Relaxed structures from a DFT study of an adlayer of C2H4 on Rh(211)

They can include metastable forms and reference structures, such as a clean host or a free molecule. Learned potentials proposed many of the starting structures, and made any amorphous part.

A slab (C10H20Rh72), relaxed in rev-vdW-DF2 with the first 36 atoms held:
102
Lattice="10.4379 0 0 -2.0876 10.227 0 0 0 25" pbc="T T F"
Rh 9.394 0.852 6
Rh 7.307 2.557 6
Rh 5.219 4.261 6
Rh 3.131 5.966 6
Rh 1.044 7.67 6
Rh -1.044 9.375 6
Rh 3.479 0 6.778
Rh 1.392 1.704 6.778
Rh -0.696 3.409 6.778
Rh 7.654 5.114 6.778
Rh 5.567 6.818 6.778
Rh 3.479 8.523 6.778
Rh 5.915 0.852 7.556
Rh 3.827 2.557 7.556
Rh 1.74 4.261 7.556
Rh -0.348 5.966 7.556
Rh 8.002 7.67 7.556
Rh 5.915 9.375 7.556
Rh 0 0 8.334
Rh 8.35 1.704 8.334
Rh 6.263 3.409 8.334
Rh 4.175 5.114 8.334
Rh 2.088 6.818 8.334
Rh 0 8.523 8.334
Rh 2.436 0.852 9.112
Rh 0.348 2.557 9.112
Rh 8.698 4.261 9.112
Rh 6.611 5.966 9.112
Rh 4.523 7.67 9.112
Rh 2.436 9.375 9.112
Rh 6.959 0 9.89
Rh 4.871 1.704 9.89
Rh 2.783 3.409 9.89
Rh 0.696 5.114 9.89
Rh -1.392 6.818 9.89
Rh 6.959 8.523 9.89
Rh 9.392 0.851 10.646
Rh 7.301 2.552 10.646
Rh 1.042 7.664 10.649
Rh 5.207 4.255 10.657
Rh 3.125 5.951 10.668
Rh -1.043 9.37 10.653
Rh 1.374 1.691 11.409
Rh 9.72 3.395 11.424
Rh 7.635 5.097 11.421
Rh 5.559 6.803 11.441
Rh 3.463 8.496 11.42
Rh 1.383 10.197 11.423
Rh 5.906 0.839 12.179
Rh 3.816 2.559 12.198
Rh 1.75 4.257 12.226
Rh -0.348 5.949 12.17
Rh 8.008 7.672 12.188
Rh 5.914 9.374 12.162
Rh 8.339 1.692 13.019
Rh 6.245 3.396 12.982
Rh 4.173 5.116 13.017
Rh 2.07 6.796 13.005
Rh -0.006 8.506 13.035
Rh 8.35 10.221 13.023
Rh 2.439 0.81 13.686
Rh 0.306 2.554 13.697
Rh 8.629 4.232 13.825
Rh 6.619 5.96 13.797
Rh 4.498 7.669 13.796
Rh 2.45 9.344 13.817
Rh 4.86 1.675 14.404
Rh -1.373 6.795 14.448
Rh 7.005 0.023 14.462
Rh 2.737 3.312 14.511
Rh 0.616 5.077 14.474
Rh 6.923 8.519 14.45
H 7.266 3.089 15.739
C 7.657 4.116 15.735
H 5.586 4.795 15.83
C 6.62 5.158 15.765
H 3.354 6.536 15.813
C 3.719 7.57 15.77
C 2.684 8.616 15.813
H 1.654 8.273 15.962
H 8.418 1.314 16.215
H 8.162 9.962 16.222
C 8.13 0.255 16.254
C 7.151 9.533 16.264
H 8.497 4.249 16.431
C 0.432 5.889 16.425
H 6.807 6.006 16.437
C -0.625 6.898 16.404
H 4.594 7.731 16.415
H 2.919 9.486 16.442
C 2.2 2.652 16.505
H -0.314 7.944 16.539
H 2.314 1.567 16.59
C 3.333 3.487 16.566
H 1.445 6.252 16.637
H 4.326 3.05 16.73
H 1.21 3.028 16.772
H 3.241 4.534 16.873
H 7.314 0.052 16.967
H 0.191 4.97 16.982
H 8.901 6.659 16.973
H 7.069 8.686 16.964

A slab (C10H20Rh72), relaxed in rev-vdW-DF2 with the first 36 atoms held:
102
Lattice="10.4379 0 0 -2.0876 10.227 0 0 0 25" pbc="T T F"
Rh 9.394 0.852 6
Rh 7.307 2.557 6
Rh 5.219 4.261 6
Rh 3.131 5.966 6
Rh 1.044 7.67 6
Rh -1.044 9.375 6
Rh 3.479 0 6.778
Rh 1.392 1.704 6.778
Rh -0.696 3.409 6.778
Rh 7.654 5.114 6.778
Rh 5.567 6.818 6.778
Rh 3.479 8.523 6.778
Rh 5.915 0.852 7.556
Rh 3.827 2.557 7.556
Rh 1.74 4.261 7.556
Rh -0.348 5.966 7.556
Rh 8.002 7.67 7.556
Rh 5.915 9.375 7.556
Rh 0 0 8.334
Rh 8.35 1.704 8.334
Rh 6.263 3.409 8.334
Rh 4.175 5.114 8.334
Rh 2.088 6.818 8.334
Rh 0 8.523 8.334
Rh 2.436 0.852 9.112
Rh 0.348 2.557 9.112
Rh 8.698 4.261 9.112
Rh 6.611 5.966 9.112
Rh 4.523 7.67 9.112
Rh 2.436 9.375 9.112
Rh 6.959 0 9.89
Rh 4.871 1.704 9.89
Rh 2.783 3.409 9.89
Rh 0.696 5.114 9.89
Rh -1.392 6.818 9.89
Rh 6.959 8.523 9.89
Rh 9.392 0.848 10.65
Rh 5.215 4.259 10.646
Rh 7.307 2.552 10.655
Rh 3.125 5.959 10.655
Rh 1.035 7.664 10.656
Rh -1.05 9.364 10.663
Rh 1.374 1.682 11.425
Rh 9.741 3.377 11.426
Rh 7.636 5.099 11.408
Rh 5.545 6.807 11.422
Rh 3.456 8.502 11.425
Rh 1.378 10.204 11.45
Rh 5.921 0.853 12.189
Rh 3.824 2.557 12.165
Rh 1.74 4.255 12.195
Rh -0.343 5.966 12.173
Rh 8.007 7.679 12.198
Rh 5.907 9.365 12.169
Rh 8.346 1.696 13.04
Rh 6.264 3.404 13.022
Rh 4.173 5.107 13.023
Rh 2.065 6.792 13.001
Rh -0.011 8.51 13.021
Rh 8.329 10.209 13.008
Rh 8.684 4.236 13.69
Rh 6.594 5.968 13.703
Rh 2.409 0.846 13.792
Rh 0.366 2.534 13.825
Rh 4.469 7.647 13.815
Rh 2.452 9.37 13.801
Rh 4.838 1.701 14.449
Rh 2.838 3.42 14.46
Rh 0.608 5.087 14.484
Rh 8.999 6.73 14.466
Rh 6.896 8.485 14.475
Rh 4.901 10.208 14.458
C 3.544 7.551 15.744
C 1.646 0.725 15.767
C 0.621 1.778 15.816
H 3.181 6.517 15.763
H 1.46 8.199 15.847
C 2.488 8.575 15.771
H -0.813 9.919 15.81
H 10.026 1.443 15.967
H 6.074 3.162 16.209
H 4.239 4.736 16.213
C 5.064 2.731 16.258
C 3.954 3.677 16.254
C 7.765 0.043 16.413
H 2.525 0.878 16.408
H 0.867 2.64 16.449
H 4.388 7.71 16.428
C 6.74 9.267 16.432
H 2.663 9.429 16.44
C 0.299 5.754 16.469
C -0.791 6.726 16.462
H 8.071 1.089 16.557
H 7.752 9.63 16.647
H -0.524 7.768 16.688
H 1.29 6.133 16.755
H 0.06 4.785 16.934
H 4.986 1.883 16.957
H 3.138 3.471 16.966
H 8.711 6.413 16.952
H 6.51 8.332 16.967
H 4.765 10.022 16.977

A slab (C12H24Rh72), relaxed in rev-vdW-DF2 with the first 36 atoms held:
108
Lattice="10.4379 0 0 -2.0876 10.227 0 0 0 25" pbc="T T F"
Rh 9.394 0.852 6
Rh 7.307 2.557 6
Rh 5.219 4.261 6
Rh 3.131 5.966 6
Rh 1.044 7.67 6
Rh -1.044 9.375 6
Rh 3.479 0 6.778
Rh 1.392 1.704 6.778
Rh -0.696 3.409 6.778
Rh 7.654 5.114 6.778
Rh 5.567 6.818 6.778
Rh 3.479 8.523 6.778
Rh 5.915 0.852 7.556
Rh 3.827 2.557 7.556
Rh 1.74 4.261 7.556
Rh -0.348 5.966 7.556
Rh 8.002 7.67 7.556
Rh 5.915 9.375 7.556
Rh 0 0 8.334
Rh 8.35 1.704 8.334
Rh 6.263 3.409 8.334
Rh 4.175 5.114 8.334
Rh 2.088 6.818 8.334
Rh 0 8.523 8.334
Rh 2.436 0.852 9.112
Rh 0.348 2.557 9.112
Rh 8.698 4.261 9.112
Rh 6.611 5.966 9.112
Rh 4.523 7.67 9.112
Rh 2.436 9.375 9.112
Rh 6.959 0 9.89
Rh 4.871 1.704 9.89
Rh 2.783 3.409 9.89
Rh 0.696 5.114 9.89
Rh -1.392 6.818 9.89
Rh 6.959 8.523 9.89
Rh 9.392 0.853 10.649
Rh 5.217 4.263 10.649
Rh 1.042 7.672 10.649
Rh 7.307 2.554 10.655
Rh 3.132 5.963 10.655
Rh -1.044 9.372 10.656
Rh 1.371 1.685 11.428
Rh 7.633 5.095 11.428
Rh 3.458 8.504 11.428
Rh 9.727 3.385 11.451
Rh 5.552 6.794 11.451
Rh 1.377 10.203 11.451
Rh 5.914 0.847 12.193
Rh 3.82 2.547 12.167
Rh 1.739 4.256 12.194
Rh -0.356 5.956 12.167
Rh 8.002 7.665 12.193
Rh 5.907 9.365 12.167
Rh 8.341 1.692 13.021
Rh 6.239 3.385 12.995
Rh 4.166 5.101 13.022
Rh 2.064 6.794 12.995
Rh -0.01 8.51 13.022
Rh 8.327 10.203 12.995
Rh 2.395 0.842 13.798
Rh 0.365 2.55 13.8
Rh 8.658 4.251 13.798
Rh 6.628 5.96 13.8
Rh 4.483 7.66 13.798
Rh 2.452 9.369 13.8
Rh 4.817 1.696 14.478
Rh 2.816 3.405 14.464
Rh 0.642 5.105 14.479
Rh -1.359 6.815 14.465
Rh 6.905 8.514 14.478
Rh 4.903 10.224 14.464
C 1.514 0.699 15.735
H 7.427 3.068 15.743
C 7.777 4.109 15.734
H 3.254 6.477 15.743
C 3.602 7.518 15.735
H -0.923 9.885 15.743
H 9.868 1.341 15.827
C 0.455 1.72 15.763
H 5.693 4.75 15.826
C 6.718 5.129 15.763
H 1.516 8.158 15.825
C 2.542 8.537 15.763
H 2.355 0.856 16.421
H 0.624 2.567 16.439
C 3.535 3.406 16.446
H 8.619 4.266 16.42
H 6.886 5.976 16.44
C -0.638 6.814 16.447
H 4.443 7.677 16.42
H 2.708 9.384 16.44
C 5.622 10.224 16.446
C 4.606 2.41 16.455
C 0.434 5.818 16.456
C 6.694 9.229 16.455
H 8.01 1.035 16.647
H 3.834 4.444 16.648
H -0.339 7.851 16.649
H 5.608 2.776 16.713
H 1.435 6.183 16.715
H 7.696 9.593 16.714
H 4.368 1.459 16.957
H 2.614 3.132 16.983
H 0.196 4.867 16.958
H 8.879 6.54 16.984
H 6.456 8.277 16.957
H 4.702 9.952 16.984

A slab (C12H24Rh72), relaxed in rev-vdW-DF2 with the first 36 atoms held:
108
Lattice="10.4379 0 0 -2.0876 10.227 0 0 0 25" pbc="T T F"
Rh 9.394 0.852 6
Rh 7.307 2.557 6
Rh 5.219 4.261 6
Rh 3.131 5.966 6
Rh 1.044 7.67 6
Rh -1.044 9.375 6
Rh 3.479 0 6.778
Rh 1.392 1.704 6.778
Rh -0.696 3.409 6.778
Rh 7.654 5.114 6.778
Rh 5.567 6.818 6.778
Rh 3.479 8.523 6.778
Rh 5.915 0.852 7.556
Rh 3.827 2.557 7.556
Rh 1.74 4.261 7.556
Rh -0.348 5.966 7.556
Rh 8.002 7.67 7.556
Rh 5.915 9.375 7.556
Rh 0 0 8.334
Rh 8.35 1.704 8.334
Rh 6.263 3.409 8.334
Rh 4.175 5.114 8.334
Rh 2.088 6.818 8.334
Rh 0 8.523 8.334
Rh 2.436 0.852 9.112
Rh 0.348 2.557 9.112
Rh 8.698 4.261 9.112
Rh 6.611 5.966 9.112
Rh 4.523 7.67 9.112
Rh 2.436 9.375 9.112
Rh 6.959 0 9.89
Rh 4.871 1.704 9.89
Rh 2.783 3.409 9.89
Rh 0.696 5.114 9.89
Rh -1.392 6.818 9.89
Rh 6.959 8.523 9.89
Rh 9.389 0.848 10.648
Rh 7.3 2.547 10.643
Rh 5.214 4.257 10.648
Rh 3.125 5.956 10.643
Rh 1.039 7.666 10.648
Rh -1.05 9.365 10.642
Rh 1.38 1.68 11.435
Rh 9.721 3.401 11.428
Rh 7.642 5.089 11.435
Rh 5.546 6.81 11.428
Rh 3.467 8.498 11.435
Rh 1.371 10.219 11.428
Rh 5.911 0.852 12.182
Rh 3.812 2.535 12.227
Rh 1.736 4.261 12.182
Rh -0.363 5.944 12.227
Rh 7.999 7.67 12.182
Rh 5.899 9.353 12.227
Rh 8.354 1.697 12.98
Rh 6.252 3.401 13
Rh 4.179 5.106 12.98
Rh 2.077 6.81 13
Rh 0.004 8.515 12.979
Rh 8.34 10.219 13
Rh 0.345 2.563 13.68
Rh 6.608 5.973 13.68
Rh 2.433 9.382 13.68
Rh 2.397 0.81 13.933
Rh 8.659 4.22 13.933
Rh 4.484 7.629 13.934
Rh 6.948 0.026 14.411
Rh 2.772 3.435 14.411
Rh 9.036 6.844 14.411
Rh 4.885 1.752 14.527
Rh 0.71 5.161 14.527
Rh 6.973 8.57 14.527
H 8.418 2.133 15.68
H 4.244 5.541 15.68
H 0.069 8.95 15.679
H 0.447 0.541 15.811
C 8.736 3.17 15.825
H 6.709 3.951 15.811
C 4.561 6.579 15.826
H 2.534 7.36 15.811
C 0.387 9.987 15.825
C 1.507 0.789 15.895
C 7.769 4.199 15.895
C 3.594 7.608 15.895
H 9.696 3.286 16.332
H 5.521 6.695 16.332
H 1.346 10.104 16.332
C 5.662 1.341 16.509
H 1.722 1.7 16.458
C 1.487 4.75 16.509
H 7.984 5.11 16.458
C 7.75 8.159 16.509
H 3.81 8.519 16.458
C 4.653 2.354 16.553
C 0.478 5.763 16.553
C 6.742 9.173 16.552
H 6.701 1.634 16.674
H 4.952 3.394 16.718
H 2.526 5.043 16.674
H 0.776 6.803 16.718
H -1.648 8.453 16.673
H 7.04 10.213 16.717
H 5.412 0.345 16.89
H 1.237 3.754 16.89
H 7.5 7.164 16.891
H 3.675 2.107 16.975
H -0.5 5.515 16.975
H 5.764 8.925 16.975

A slab (C12H24Rh72), relaxed in rev-vdW-DF2 with the first 36 atoms held:
108
Lattice="10.4379 0 0 -2.0876 10.227 0 0 0 25" pbc="T T F"
Rh 9.394 0.852 6
Rh 7.307 2.557 6
Rh 5.219 4.261 6
Rh 3.131 5.966 6
Rh 1.044 7.67 6
Rh -1.044 9.375 6
Rh 3.479 0 6.778
Rh 1.392 1.704 6.778
Rh -0.696 3.409 6.778
Rh 7.654 5.114 6.778
Rh 5.567 6.818 6.778
Rh 3.479 8.523 6.778
Rh 5.915 0.852 7.556
Rh 3.827 2.557 7.556
Rh 1.74 4.261 7.556
Rh -0.348 5.966 7.556
Rh 8.002 7.67 7.556
Rh 5.915 9.375 7.556
Rh 0 0 8.334
Rh 8.35 1.704 8.334
Rh 6.263 3.409 8.334
Rh 4.175 5.114 8.334
Rh 2.088 6.818 8.334
Rh 0 8.523 8.334
Rh 2.436 0.852 9.112
Rh 0.348 2.557 9.112
Rh 8.698 4.261 9.112
Rh 6.611 5.966 9.112
Rh 4.523 7.67 9.112
Rh 2.436 9.375 9.112
Rh 6.959 0 9.89
Rh 4.871 1.704 9.89
Rh 2.783 3.409 9.89
Rh 0.696 5.114 9.89
Rh -1.392 6.818 9.89
Rh 6.959 8.523 9.89
Rh 9.393 0.853 10.649
Rh 5.217 4.263 10.649
Rh 1.042 7.671 10.649
Rh 7.307 2.554 10.656
Rh 3.132 5.963 10.656
Rh -1.043 9.372 10.656
Rh 1.372 1.685 11.428
Rh 7.635 5.095 11.428
Rh 3.459 8.504 11.428
Rh 9.728 3.385 11.451
Rh 5.553 6.794 11.451
Rh 1.378 10.203 11.451
Rh 5.915 0.848 12.194
Rh 3.821 2.547 12.166
Rh 1.74 4.256 12.193
Rh -0.354 5.956 12.167
Rh 8.003 7.665 12.193
Rh 5.909 9.365 12.167
Rh 8.343 1.692 13.022
Rh 6.241 3.386 12.995
Rh 4.168 5.102 13.022
Rh 2.066 6.795 12.995
Rh -0.008 8.511 13.022
Rh 8.329 10.204 12.995
Rh 2.399 0.843 13.796
Rh 0.368 2.551 13.801
Rh 8.662 4.252 13.796
Rh 6.631 5.961 13.802
Rh 4.486 7.662 13.796
Rh 2.455 9.369 13.801
Rh 6.995 -0.001 14.465
Rh 4.821 1.697 14.478
Rh 2.82 3.407 14.465
Rh 0.646 5.106 14.478
Rh -1.355 6.816 14.465
Rh 6.909 8.516 14.478
C 1.525 0.702 15.736
H 7.437 3.072 15.743
C 7.789 4.112 15.736
H 3.264 6.482 15.744
C 3.613 7.522 15.736
H -0.911 9.889 15.743
H 9.88 1.346 15.831
C 0.467 1.723 15.766
H 5.707 4.759 15.832
C 6.733 5.135 15.766
H 1.53 8.167 15.833
C 2.556 8.544 15.766
C 7.729 0.004 16.443
H 2.368 0.86 16.42
H 0.638 2.571 16.441
C 3.557 3.409 16.444
H 8.632 4.267 16.42
H 6.904 5.982 16.442
C -0.621 6.821 16.443
H 4.457 7.679 16.419
H 2.728 9.391 16.441
C 4.628 2.412 16.455
C 0.45 5.823 16.455
C 6.712 9.234 16.454
H 8.032 1.042 16.638
H 3.859 4.447 16.638
H -0.318 7.859 16.638
H 5.631 2.776 16.708
H 1.453 6.187 16.71
H 7.715 9.598 16.71
H 4.391 1.463 16.963
H 2.639 3.141 16.987
H 0.212 4.875 16.962
H 8.898 6.552 16.985
H 6.474 8.285 16.961
H 4.723 9.962 16.986

A slab (C12H24Rh72), relaxed in rev-vdW-DF2 with the first 36 atoms held:
108
Lattice="10.4379 0 0 -2.0876 10.227 0 0 0 25" pbc="T T F"
Rh 9.394 0.852 6
Rh 7.307 2.557 6
Rh 5.219 4.261 6
Rh 3.131 5.966 6
Rh 1.044 7.67 6
Rh -1.044 9.375 6
Rh 3.479 0 6.778
Rh 1.392 1.704 6.778
Rh -0.696 3.409 6.778
Rh 7.654 5.114 6.778
Rh 5.567 6.818 6.778
Rh 3.479 8.523 6.778
Rh 5.915 0.852 7.556
Rh 3.827 2.557 7.556
Rh 1.74 4.261 7.556
Rh -0.348 5.966 7.556
Rh 8.002 7.67 7.556
Rh 5.915 9.375 7.556
Rh 0 0 8.334
Rh 8.35 1.704 8.334
Rh 6.263 3.409 8.334
Rh 4.175 5.114 8.334
Rh 2.088 6.818 8.334
Rh 0 8.523 8.334
Rh 2.436 0.852 9.112
Rh 0.348 2.557 9.112
Rh 8.698 4.261 9.112
Rh 6.611 5.966 9.112
Rh 4.523 7.67 9.112
Rh 2.436 9.375 9.112
Rh 6.959 0 9.89
Rh 4.871 1.704 9.89
Rh 2.783 3.409 9.89
Rh 0.696 5.114 9.89
Rh -1.392 6.818 9.89
Rh 6.959 8.523 9.89
Rh 9.389 0.848 10.648
Rh 7.3 2.547 10.643
Rh 5.214 4.257 10.648
Rh 3.125 5.956 10.643
Rh 1.038 7.666 10.648
Rh -1.051 9.365 10.643
Rh 1.379 1.68 11.434
Rh 9.721 3.401 11.429
Rh 7.641 5.089 11.434
Rh 5.546 6.81 11.429
Rh 3.466 8.498 11.434
Rh 1.371 10.219 11.429
Rh 5.91 0.852 12.185
Rh 3.811 2.536 12.223
Rh 1.735 4.261 12.185
Rh -0.364 5.945 12.223
Rh 7.997 7.67 12.185
Rh 5.898 9.354 12.223
Rh 8.354 1.697 12.981
Rh 6.252 3.401 12.999
Rh 4.179 5.106 12.981
Rh 2.076 6.81 12.999
Rh 0.003 8.515 12.981
Rh 8.339 10.219 12.999
Rh 0.345 2.563 13.681
Rh 6.607 5.972 13.681
Rh 2.432 9.381 13.681
Rh 2.396 0.811 13.933
Rh 8.659 4.22 13.933
Rh 4.484 7.629 13.933
Rh 6.95 0.024 14.409
Rh 2.775 3.433 14.409
Rh 9.038 6.842 14.409
Rh 4.889 1.748 14.528
Rh 0.714 5.157 14.528
Rh 6.977 8.566 14.528
H 8.395 2.151 15.691
H 4.221 5.56 15.691
H 0.045 8.968 15.69
H 0.424 0.559 15.798
C 8.713 3.189 15.832
H 6.686 3.969 15.798
C 4.538 6.598 15.832
H 2.511 7.376 15.797
C 0.363 10.006 15.832
C 1.483 0.808 15.887
C 7.746 4.219 15.887
C 3.57 7.627 15.887
H 9.669 3.307 16.345
H 5.494 6.717 16.345
H 1.319 10.124 16.345
H 1.693 1.724 16.446
H 7.955 5.134 16.446
H 3.778 8.542 16.446
C 5.626 1.379 16.525
C 4.618 2.393 16.542
C 1.451 4.787 16.525
C 0.443 5.801 16.542
C 7.713 8.199 16.526
C 6.704 9.212 16.542
H 9.089 0.027 16.693
H 6.665 1.674 16.692
H 4.915 3.435 16.694
H 2.49 5.082 16.692
H 0.741 6.844 16.694
H -1.686 8.493 16.693
H 5.374 0.388 16.915
H 1.199 3.796 16.914
H 7.461 7.207 16.915
H 3.635 2.152 16.956
H -0.539 5.56 16.957
H 5.722 8.971 16.956

A slab (C14H28Rh72), relaxed in rev-vdW-DF2 with the first 36 atoms held:
114
Lattice="10.4379 0 0 -2.0876 10.227 0 0 0 25" pbc="T T F"
Rh 9.394 0.852 6
Rh 7.307 2.557 6
Rh 5.219 4.261 6
Rh 3.131 5.966 6
Rh 1.044 7.67 6
Rh -1.044 9.375 6
Rh 3.479 0 6.778
Rh 1.392 1.704 6.778
Rh -0.696 3.409 6.778
Rh 7.654 5.114 6.778
Rh 5.567 6.818 6.778
Rh 3.479 8.523 6.778
Rh 5.915 0.852 7.556
Rh 3.827 2.557 7.556
Rh 1.74 4.261 7.556
Rh -0.348 5.966 7.556
Rh 8.002 7.67 7.556
Rh 5.915 9.375 7.556
Rh 0 0 8.334
Rh 8.35 1.704 8.334
Rh 6.263 3.409 8.334
Rh 4.175 5.114 8.334
Rh 2.088 6.818 8.334
Rh 0 8.523 8.334
Rh 2.436 0.852 9.112
Rh 0.348 2.557 9.112
Rh 8.698 4.261 9.112
Rh 6.611 5.966 9.112
Rh 4.523 7.67 9.112
Rh 2.436 9.375 9.112
Rh 6.959 0 9.89
Rh 4.871 1.704 9.89
Rh 2.783 3.409 9.89
Rh 0.696 5.114 9.89
Rh -1.392 6.818 9.89
Rh 6.959 8.523 9.89
Rh 9.389 0.858 10.633
Rh 1.049 7.672 10.637
Rh -1.035 9.373 10.637
Rh 7.3 2.555 10.65
Rh 5.219 4.255 10.654
Rh 3.125 5.966 10.654
Rh 1.375 1.693 11.421
Rh 5.561 6.8 11.403
Rh 3.455 8.503 11.444
Rh 1.379 10.211 11.447
Rh 9.721 3.393 11.467
Rh 7.654 5.091 11.455
Rh 5.909 0.841 12.199
Rh 3.803 2.551 12.214
Rh 1.756 4.242 12.228
Rh -0.335 5.952 12.184
Rh 8.006 7.67 12.178
Rh 5.899 9.372 12.156
Rh 8.33 10.2 12.94
Rh 8.325 1.675 12.976
Rh 6.227 3.396 12.99
Rh 4.165 5.102 12.985
Rh 2.08 6.806 13.006
Rh -0.001 8.498 12.998
Rh 2.381 0.842 13.768
Rh 0.343 2.533 13.779
Rh 6.594 5.988 13.761
Rh 4.542 7.643 13.757
Rh 2.434 9.364 13.812
Rh 8.629 4.18 13.943
Rh 9.043 6.784 14.437
Rh 6.963 8.528 14.435
Rh 4.857 1.645 14.469
Rh 0.661 5.136 14.47
Rh 4.921 10.172 14.476
Rh 2.805 3.418 14.578
H -1.138 9.682 15.415
C 1.283 0.489 15.55
H 9.634 0.983 15.479
C 0.177 1.45 15.583
H 8.089 2.182 15.699
C 7.778 3.221 15.687
H 6.698 3.364 15.741
H 5.471 4.824 15.703
C 5.732 5.884 15.686
H 3.597 6.323 15.677
C 4.584 6.797 15.684
C 2.302 9.486 15.951
C 8.656 4.225 16.123
H 1.689 6.899 16.113
H 1.275 9.153 16.121
C 0.742 6.357 16.213
H 2.044 0.569 16.333
C 4.65 0.654 16.317
C -0.452 7.197 16.255
H -0.282 8.277 16.259
H 3.027 8.745 16.299
H 0.195 2.2 16.379
H 6.527 6.131 16.4
H 4.639 7.618 16.404
H -0.796 3.954 16.502
H 8.253 5.155 16.519
C 6.867 8.967 16.49
C 5.726 9.878 16.469
C 3.562 3.835 16.596
C 2.301 3.25 16.702
H 3.658 4.907 16.742
H 8.028 0.673 16.808
H 3.807 1.181 16.775
H 4.461 3.252 16.809
H 7.828 9.401 16.785
H 5.582 0.852 16.864
H 4.814 9.486 16.939
H 2.204 2.206 16.983
H 1.441 3.866 16.957
H 0.787 5.579 16.989
H -1.22 6.916 16.991
H 6.699 7.992 16.963

A slab (C14H28Rh72), relaxed in rev-vdW-DF2 with the first 36 atoms held:
114
Lattice="10.4379 0 0 -2.0876 10.227 0 0 0 25" pbc="T T F"
Rh 9.394 0.852 6
Rh 7.307 2.557 6
Rh 5.219 4.261 6
Rh 3.131 5.966 6
Rh 1.044 7.67 6
Rh -1.044 9.375 6
Rh 3.479 0 6.778
Rh 1.392 1.704 6.778
Rh -0.696 3.409 6.778
Rh 7.654 5.114 6.778
Rh 5.567 6.818 6.778
Rh 3.479 8.523 6.778
Rh 5.915 0.852 7.556
Rh 3.827 2.557 7.556
Rh 1.74 4.261 7.556
Rh -0.348 5.966 7.556
Rh 8.002 7.67 7.556
Rh 5.915 9.375 7.556
Rh 0 0 8.334
Rh 8.35 1.704 8.334
Rh 6.263 3.409 8.334
Rh 4.175 5.114 8.334
Rh 2.088 6.818 8.334
Rh 0 8.523 8.334
Rh 2.436 0.852 9.112
Rh 0.348 2.557 9.112
Rh 8.698 4.261 9.112
Rh 6.611 5.966 9.112
Rh 4.523 7.67 9.112
Rh 2.436 9.375 9.112
Rh 6.959 0 9.89
Rh 4.871 1.704 9.89
Rh 2.783 3.409 9.89
Rh 0.696 5.114 9.89
Rh -1.392 6.818 9.89
Rh 6.959 8.523 9.89
Rh 9.389 0.853 10.646
Rh 7.308 2.559 10.643
Rh 5.224 4.257 10.646
Rh 3.125 5.965 10.648
Rh 1.046 7.673 10.637
Rh -1.043 9.367 10.649
Rh 1.375 1.685 11.419
Rh 5.557 6.796 11.416
Rh 3.463 8.501 11.44
Rh 1.373 10.208 11.439
Rh 9.73 3.404 11.461
Rh 7.649 5.095 11.466
Rh 5.901 0.852 12.184
Rh 3.82 2.538 12.177
Rh 1.767 4.229 12.216
Rh -0.352 5.965 12.194
Rh 7.978 7.681 12.213
Rh 5.907 9.36 12.2
Rh 8.356 1.692 12.966
Rh 6.24 3.399 12.985
Rh 4.166 5.088 12.968
Rh 2.076 6.802 12.997
Rh -0.01 8.508 13.004
Rh 8.335 10.208 12.975
Rh 2.402 0.861 13.767
Rh 0.366 2.54 13.78
Rh 6.596 5.985 13.785
Rh 4.539 7.629 13.758
Rh 2.387 9.325 13.794
Rh 8.636 4.184 13.956
Rh 0.677 5.108 14.442
Rh 4.86 10.217 14.387
Rh 4.888 1.642 14.469
Rh 2.836 3.435 14.538
Rh -1.372 6.798 14.457
Rh 6.973 8.584 14.579
H 9.784 1.066 15.596
H 5.391 4.713 15.632
H 3.551 6.17 15.567
C 4.515 6.678 15.64
H -0.882 9.842 15.6
C 1.463 0.676 15.655
C 0.309 1.579 15.657
C 7.846 3.202 15.72
C 5.664 5.769 15.668
H 8.189 2.169 15.769
H 6.761 3.31 15.759
C 2.434 9.449 15.918
C 5.438 0.358 16.094
C 8.679 4.255 16.132
H 1.896 6.72 16.09
H 0.038 8.225 16.093
C 0.911 6.255 16.18
C -0.213 7.164 16.183
H 2.821 8.469 16.216
H 6.507 0.046 16.269
H 1.423 9.611 16.301
H 2.225 0.885 16.409
H 0.321 2.371 16.414
H 6.422 5.981 16.43
H 4.514 7.474 16.39
C 3.766 2.934 16.51
H -0.762 4.04 16.517
H 8.238 5.178 16.508
C 2.721 3.879 16.621
C 6.443 9.256 16.616
H 4.792 3.273 16.671
C 7.584 8.437 16.655
H 8.648 0.102 16.777
H 2.973 4.916 16.835
H 8.553 8.897 16.829
H 5.261 1.079 16.904
H 3.564 1.928 16.87
H 1.765 3.549 17.037
H 0.876 5.476 16.951
H -0.954 6.961 16.965
H 7.486 7.419 17.037
H 5.501 8.847 16.981
